Relaxed surfaces of CaSn2Ir (Cmcm)

Miller indices refer to the conventional cell with roughly a = 4.3 Å, b = 10.8 Å, c = 7.7 Å. A slab's termination, or an adsorbate's site, needn't be the most stable one. Unless it was free, the lattice is the bulk crystal's, which may come from another functional.

A (010) slab with CO2H added as an adsorbate (CCa8HIr8O2Sn16), relaxed in RPBE with the first 16 atoms held:
36
Lattice="-8.7624 0 0 -4.3812 -7.7733 0 0 0 24.5578" pbc="T T F"
Ca -8.762 -1.943 6.52
Ca -4.381 -1.943 6.52
Sn -10.953 -7.377 7.091
Sn -6.572 -7.377 7.091
Sn -10.953 -4.283 7.091
Sn -6.572 -4.283 7.091
Ir -8.762 -5.83 7.914
Ir -4.381 -5.83 7.914
Ir -6.572 -1.943 8.796
Ir -2.191 -1.943 8.796
Sn -8.762 -3.534 9.434
Sn -4.381 -3.534 9.434
Sn -8.762 -0.352 9.434
Sn -4.381 -0.352 9.434
Ca -10.953 -5.83 10.274
Ca -6.572 -5.83 10.274
Ca -2.191 -1.956 11.764
Ca -6.572 -1.93 11.764
Sn -8.762 -7.402 12.64
Sn -4.382 -7.402 12.64
Sn -8.762 -4.257 12.64
Sn -4.382 -4.257 12.64
Ir -10.953 -5.829 13.272
Ir -6.572 -5.83 13.293
Ir -8.762 -1.943 14.114
Ir -4.381 -1.943 14.115
Sn -6.572 -3.466 14.869
Sn -2.191 -3.515 14.919
Sn -6.572 -0.371 14.919
Sn -2.191 -0.42 14.868
Ca -8.691 -5.83 15.792
Ca -4.453 -5.831 15.792
O -7.706 -5.834 17.828
O -5.439 -5.834 17.829
C -6.572 -5.837 18.399
H -6.573 -5.842 19.511
